Relaxed surfaces of Y2Si2O7 (P21/m)

Miller indices refer to the conventional cell with roughly a = 5.1 Å, b = 8.2 Å, c = 7.4 Å, beta = 108.8°. A slab's termination, or an adsorbate's site, needn't be the most stable one. Unless it was free, the lattice is the bulk crystal's, which may come from another functional.

A (001) slab with F added as an adsorbate (1 F, 28 O, 8 Si and 8 Y atoms, net moment 1 μB), relaxed in r2SCAN with the first 33 atoms held:
45
Lattice="5.0385 0 0 0 8.0742 0 0 0 28.7311" pbc="T T F"
O 1.256 4.669 6.552
O 1.256 7.442 6.552
Si 0.642 6.056 7.067
O 4.084 6.056 7.427
Y 2.822 4.187 7.994
Y 2.822 7.924 7.994
O 1.975 2.019 8.316
O 1.484 6.056 8.591
O 4.744 0.655 8.989
O 4.744 3.382 8.989
Si 0.56 2.019 9.106
Si 1.762 6.056 10.217
O 2.618 4.685 10.324
O 2.618 7.427 10.324
O 0.852 2.019 10.767
O 0.378 6.056 11.029
Y 4.483 0.08 11.371
Y 4.483 3.957 11.371
O 3.322 2.019 11.83
Si 1.756 2.019 12.184
O 1.174 0.683 12.872
O 1.174 3.354 12.872
O 3.865 4.721 13.359
O 3.865 7.391 13.359
Si 3.282 6.056 14.048
O 1.716 6.056 14.401
Y 0.555 4.117 14.86
Y 0.555 7.994 14.86
O 4.661 2.019 15.203
O 4.187 6.056 15.464
O 2.42 0.648 15.907
O 2.42 3.389 15.907
Si 3.276 2.019 16.014
Si 4.522 6.083 17.084
O 0.299 4.701 17.208
O 0.312 7.466 17.175
O 3.614 1.867 17.647
O 3.152 6.134 17.894
Y 2.091 0.049 18.287
Y 1.984 4.319 18.567
O 0.97 2.077 18.876
Si 4.411 2.125 19.062
F 1.269 6.196 19.473
O 3.775 3.465 19.67
O 3.757 0.868 19.916

A (001) slab with F added as an adsorbate (1 F, 28 O, 8 Si and 8 Y atoms, net moment 1 μB), relaxed in r2SCAN with the first 33 atoms held:
45
Lattice="5.0385 0 0 0 8.0742 0 0 0 28.7311" pbc="T T F"
O 1.256 4.669 6.552
O 1.256 7.442 6.552
Si 0.642 6.056 7.067
O 4.084 6.056 7.427
Y 2.822 4.187 7.994
Y 2.822 7.924 7.994
O 1.975 2.019 8.316
O 1.484 6.056 8.591
O 4.744 0.655 8.989
O 4.744 3.382 8.989
Si 0.56 2.019 9.106
Si 1.762 6.056 10.217
O 2.618 4.685 10.324
O 2.618 7.427 10.324
O 0.852 2.019 10.767
O 0.378 6.056 11.029
Y 4.483 0.08 11.371
Y 4.483 3.957 11.371
O 3.322 2.019 11.83
Si 1.756 2.019 12.184
O 1.174 0.683 12.872
O 1.174 3.354 12.872
O 3.865 4.721 13.359
O 3.865 7.391 13.359
Si 3.282 6.056 14.048
O 1.716 6.056 14.401
Y 0.555 4.117 14.86
Y 0.555 7.994 14.86
O 4.661 2.019 15.203
O 4.187 6.056 15.464
O 2.42 0.648 15.907
O 2.42 3.389 15.907
Si 3.276 2.019 16.014
Si 4.524 6.055 17.136
O 0.338 4.687 17.268
O 0.336 7.424 17.268
O 3.48 2.02 17.631
O 3.133 6.055 17.974
Y 2.294 0.234 18.191
Y 2.293 3.803 18.192
O 1.017 2.021 18.986
O 3.739 0.769 19.913
O 3.741 3.265 19.918
Si 4.787 2.015 20.012
F 0.401 2.01 21.457

A (001) slab (28 O, 8 Si and 8 Y atoms), relaxed in r2SCAN with the first 33 atoms held:
44
Lattice="5.0385 0 0 0 8.0742 0 0 0 28.7311" pbc="T T F"
O 1.256 4.669 6.552
O 1.256 7.442 6.552
Si 0.642 6.056 7.067
O 4.084 6.056 7.427
Y 2.822 4.187 7.994
Y 2.822 7.924 7.994
O 1.975 2.019 8.316
O 1.484 6.056 8.591
O 4.744 0.655 8.989
O 4.744 3.382 8.989
Si 0.56 2.019 9.106
Si 1.762 6.056 10.217
O 2.618 4.685 10.324
O 2.618 7.427 10.324
O 0.852 2.019 10.767
O 0.378 6.056 11.029
Y 4.483 0.08 11.371
Y 4.483 3.957 11.371
O 3.322 2.019 11.83
Si 1.756 2.019 12.184
O 1.174 0.683 12.872
O 1.174 3.354 12.872
O 3.865 4.721 13.359
O 3.865 7.391 13.359
Si 3.282 6.056 14.048
O 1.716 6.056 14.401
Y 0.555 4.117 14.86
Y 0.555 7.994 14.86
O 4.661 2.019 15.203
O 4.187 6.056 15.464
O 2.42 0.648 15.907
O 2.42 3.389 15.907
Si 3.276 2.019 16.014
Si 4.477 6.056 17.126
O 0.292 4.691 17.241
O 0.294 7.419 17.243
O 3.553 2.018 17.64
O 3.061 6.056 17.914
Y 2.214 0.151 18.238
Y 2.215 3.888 18.238
O 0.951 2.019 18.804
Si 4.392 2.018 19.164
O 3.78 0.63 19.678
O 3.776 3.403 19.68

A (001) slab (28 O, 8 Si and 8 Y atoms), relaxed in HSE06+D4 with the first 33 atoms held:
44
Lattice="5.0385 0 0 0 8.0742 0 0 0 28.7311" pbc="T T F"
O 1.256 4.669 6.552
O 1.256 7.442 6.552
Si 0.642 6.056 7.067
O 4.084 6.056 7.427
Y 2.822 4.187 7.994
Y 2.822 7.924 7.994
O 1.975 2.019 8.316
O 1.484 6.056 8.591
O 4.744 0.655 8.989
O 4.744 3.382 8.989
Si 0.56 2.019 9.106
Si 1.762 6.056 10.217
O 2.618 4.685 10.324
O 2.618 7.427 10.324
O 0.852 2.019 10.767
O 0.378 6.056 11.029
Y 4.483 0.08 11.371
Y 4.483 3.957 11.371
O 3.322 2.019 11.83
Si 1.756 2.019 12.184
O 1.174 0.683 12.872
O 1.174 3.354 12.872
O 3.865 4.721 13.359
O 3.865 7.391 13.359
Si 3.282 6.056 14.048
O 1.716 6.056 14.401
Y 0.555 4.117 14.86
Y 0.555 7.994 14.86
O 4.661 2.019 15.203
O 4.187 6.056 15.464
O 2.42 0.648 15.907
O 2.42 3.389 15.907
Si 3.276 2.019 16.014
Si 4.488 6.056 17.118
O 0.309 4.697 17.225
O 0.309 7.415 17.225
O 3.549 2.019 17.63
O 3.076 6.056 17.907
Y 2.218 0.151 18.215
Y 2.218 3.886 18.215
O 0.954 2.019 18.776
Si 4.399 2.019 19.142
O 3.783 0.633 19.65
O 3.783 3.404 19.65

A (001) slab with F added as an adsorbate (1 F, 28 O, 8 Si and 8 Y atoms, net moment 1 μB), relaxed in HSE06+D4 with the first 33 atoms held:
45
Lattice="5.0385 0 0 0 8.0742 0 0 0 28.7311" pbc="T T F"
O 1.256 4.669 6.552
O 1.256 7.442 6.552
Si 0.642 6.056 7.067
O 4.084 6.056 7.427
Y 2.822 4.187 7.994
Y 2.822 7.924 7.994
O 1.975 2.019 8.316
O 1.484 6.056 8.591
O 4.744 0.655 8.989
O 4.744 3.382 8.989
Si 0.56 2.019 9.106
Si 1.762 6.056 10.217
O 2.618 4.685 10.324
O 2.618 7.427 10.324
O 0.852 2.019 10.767
O 0.378 6.056 11.029
Y 4.483 0.08 11.371
Y 4.483 3.957 11.371
O 3.322 2.019 11.83
Si 1.756 2.019 12.184
O 1.174 0.683 12.872
O 1.174 3.354 12.872
O 3.865 4.721 13.359
O 3.865 7.391 13.359
Si 3.282 6.056 14.048
O 1.716 6.056 14.401
Y 0.555 4.117 14.86
Y 0.555 7.994 14.86
O 4.661 2.019 15.203
O 4.187 6.056 15.464
O 2.42 0.648 15.907
O 2.42 3.389 15.907
Si 3.276 2.019 16.014
Si 4.527 6.089 17.073
O 0.307 4.714 17.198
O 0.324 7.466 17.152
O 3.623 1.829 17.643
O 3.162 6.167 17.887
Y 2.079 0.067 18.23
Y 1.994 4.366 18.561
O 0.969 2.092 18.858
Si 4.416 2.191 19.032
F 1.28 6.247 19.461
O 3.746 3.504 19.613
O 3.782 0.921 19.95

A (101) slab (42 O, 12 Si and 12 Y atoms), relaxed in r2SCAN:
66
Lattice="8.0742 0 0 0 10.1564 0 0 0 25.1177" pbc="T T F"
O 4.653 2.547 7.833
O 7.459 2.547 7.833
O 4.707 7.495 8.139
O 7.404 7.495 8.139
Si 6.056 3.123 8.343
Si 6.056 8.267 8.305
O 2.019 4.483 8.51
O 6.056 4.724 8.65
O 6.056 9.821 8.662
Y 0.114 5.643 9.062
Y 3.923 5.643 9.062
Y 4.131 1.005 9.328
Y 7.981 1.005 9.328
O 2.019 1.83 9.389
O 2.019 6.937 9.487
Si 2.019 3.427 9.757
O 6.056 2.29 9.863
O 0.682 9.228 10.196
O 3.355 9.228 10.196
Si 2.019 8.325 10.281
O 0.649 3.803 10.57
O 3.389 3.803 10.57
O 4.685 6.256 11.099
O 7.426 6.256 11.099
O 4.727 1.039 11.545
O 7.385 1.039 11.545
Si 6.056 1.95 11.482
Si 6.056 6.779 11.782
O 2.019 7.96 11.936
O 6.056 8.357 12.11
O 6.056 3.313 12.311
Y 0.049 9.355 12.506
Y 3.988 9.355 12.506
Y 4.086 4.476 12.612
Y 8.025 4.476 12.612
O 2.019 0.362 12.807
O 2.019 5.473 13.008
O 6.056 5.871 13.181
Si 2.019 7.051 13.336
Si 2.019 1.725 13.636
O 0.689 2.635 13.573
O 3.348 2.635 13.573
O 0.648 7.575 14.018
O 3.389 7.575 14.018
O 4.686 10.027 14.548
O 7.426 10.027 14.548
Si 6.056 5.506 14.837
O 4.72 4.602 14.922
O 7.392 4.602 14.922
O 2.019 1.384 15.255
Si 6.056 0.248 15.361
O 6.056 6.894 15.631
O 6.056 1.844 15.728
Y 0.093 2.669 15.79
Y 3.944 2.669 15.79
Y 4.151 8.188 16.056
Y 7.96 8.188 16.056
O 2.019 4.01 16.456
O 2.019 9.107 16.468
O 6.056 9.348 16.608
Si 2.019 0.551 16.775
Si 2.019 5.564 16.812
O 0.67 6.336 16.979
O 3.367 6.336 16.979
O 0.616 1.128 17.284
O 3.421 1.128 17.284

A (011) slab (28 O, 8 Si and 8 Y atoms), relaxed in r2SCAN:
44
Lattice="5.0385 0 0 -2.3682 10.653 0 0 0 25.97" pbc="T T F"
O 4.859 0.239 7.816
O -0.487 9.011 8.088
O -1.13 5.998 8.32
Si -1.817 9.69 8.596
Y 0.431 7.366 9.093
Y 4.533 1.759 9.283
O 2.258 8.622 9.385
Si 3.315 5.272 9.595
O 3.921 3.776 9.851
O 1.736 5.441 9.908
O -1.457 10.601 10.028
O 1.233 2.362 10.596
O 3.36 0.702 10.782
O -0.867 6.059 10.851
Si 1.789 0.898 11.058
O 0.22 8.294 11.287
Y 0.61 4.321 11.553
Y 2.172 9.47 11.593
Si -0.598 7.145 12.085
O 1.192 0.4 12.448
O 3.053 7.66 12.724
O 2.386 4.428 12.899
O 0.285 6.225 13.071
O -0.382 2.993 13.246
O 1.478 10.253 13.522
Si 3.269 3.508 13.885
Y 0.499 1.183 14.377
Y 2.061 6.332 14.417
O 2.45 2.359 14.683
Si 0.882 9.755 14.912
O 3.537 4.594 15.119
O -0.69 9.951 15.188
O 1.437 8.291 15.374
O 4.127 0.052 15.942
O 0.935 5.212 16.063
O -1.25 6.877 16.119
Si -0.644 5.381 16.375
O 0.412 2.031 16.585
Y -1.862 8.894 16.687
Y 2.24 3.287 16.877
Si 4.487 0.963 17.374
O 3.8 4.655 17.65
O 3.157 1.642 17.882
O -2.189 10.414 18.154

A (012) slab (56 O, 16 Si and 16 Y atoms), relaxed in r2SCAN:
88
Lattice="5.0385 0 0 -2.3682 17.5803 0 0 0 30.2882" pbc="T T F"
O 1.228 4.226 7.736
O 1.838 7.238 8.391
O -0.192 9.149 8.679
Si 0.635 3.189 8.788
Y 2.773 5.355 8.827
O 1.247 1.707 8.892
O 4.084 3.327 9.13
Si 0.522 7.759 9.082
O -0.462 6.545 9.557
O 1.489 3.828 10.177
Y 2.853 1.879 10.341
Y -0.501 10.186 10.505
O 0.909 8.257 10.713
O -1.085 14.547 10.911
O 2.601 5.745 11.339
O -0.361 17.564 11.531
O 4.748 1.482 11.61
Si 1.768 4.413 11.69
O 3.362 8.779 11.672
O -1.115 11.956 11.659
Y -0.526 6.732 11.908
Si -1.706 13.453 11.885
Si 1.787 8.865 11.969
O 1.227 10.402 11.957
Y 0.488 15.51 12.093
Si 0.587 0.295 12.241
O 1.749 13.534 12.225
O 2.617 3.181 12.315
O 0.374 4.701 12.444
O 2.418 16.55 12.661
O 1.202 8 13.171
O -0.852 13.804 13.326
Y 0.603 11.924 13.48
Y 4.47 2.936 13.576
O 0.858 0.923 13.776
O 3.882 6.915 14.063
O 0.228 15.822 14.363
O -0.375 10.184 14.715
O 3.321 1.312 14.754
O 2.388 11.655 14.781
Si -0.605 14.503 14.825
Si 1.758 1.471 15.089
O 3.857 4.445 15.089
Y 2.145 16.942 15.061
O 1.182 2.972 15.199
Si 3.281 5.946 15.2
Y 0.525 8.055 15.227
O 1.717 6.104 15.534
Si 3.275 10.493 15.463
O 0.282 13.342 15.507
O -1.993 14.813 15.573
O 2.442 9.175 15.925
O 1.156 0.501 16.226
O -0.858 6.494 16.512
Y 0.569 4.48 16.712
Y 2.067 13.073 16.808
O 3.522 11.193 16.963
O 1.468 16.997 17.117
O 0.252 8.447 17.627
O 4.665 2.716 17.844
O 2.422 4.236 17.973
Si -0.587 7.121 18.048
O 0.922 11.463 18.063
Y 2.182 9.487 18.195
O 1.444 14.595 18.331
Si 0.884 16.132 18.319
Y 0.526 0.685 18.38
Si -0.662 11.544 18.404
Si 3.27 3.004 18.598
O -1.253 13.041 18.629
O -0.691 16.218 18.616
O 0.29 5.934 18.678
O 3.032 7.433 18.757
O 2.438 1.672 18.949
O -1.283 10.45 19.377
O 1.762 16.74 19.575
Y -1.867 14.811 19.783
Y 2.186 5.537 19.947
O 3.549 3.588 20.111
O 0.462 0.872 20.732
O 0.954 4.09 21.158
Si 2.148 17.238 21.206
O 3.792 5.71 21.396
Y 2.266 2.062 21.461
Si 4.403 4.227 21.501
O 2.862 15.848 21.609
O 3.201 0.179 21.898
O 3.81 3.191 22.552
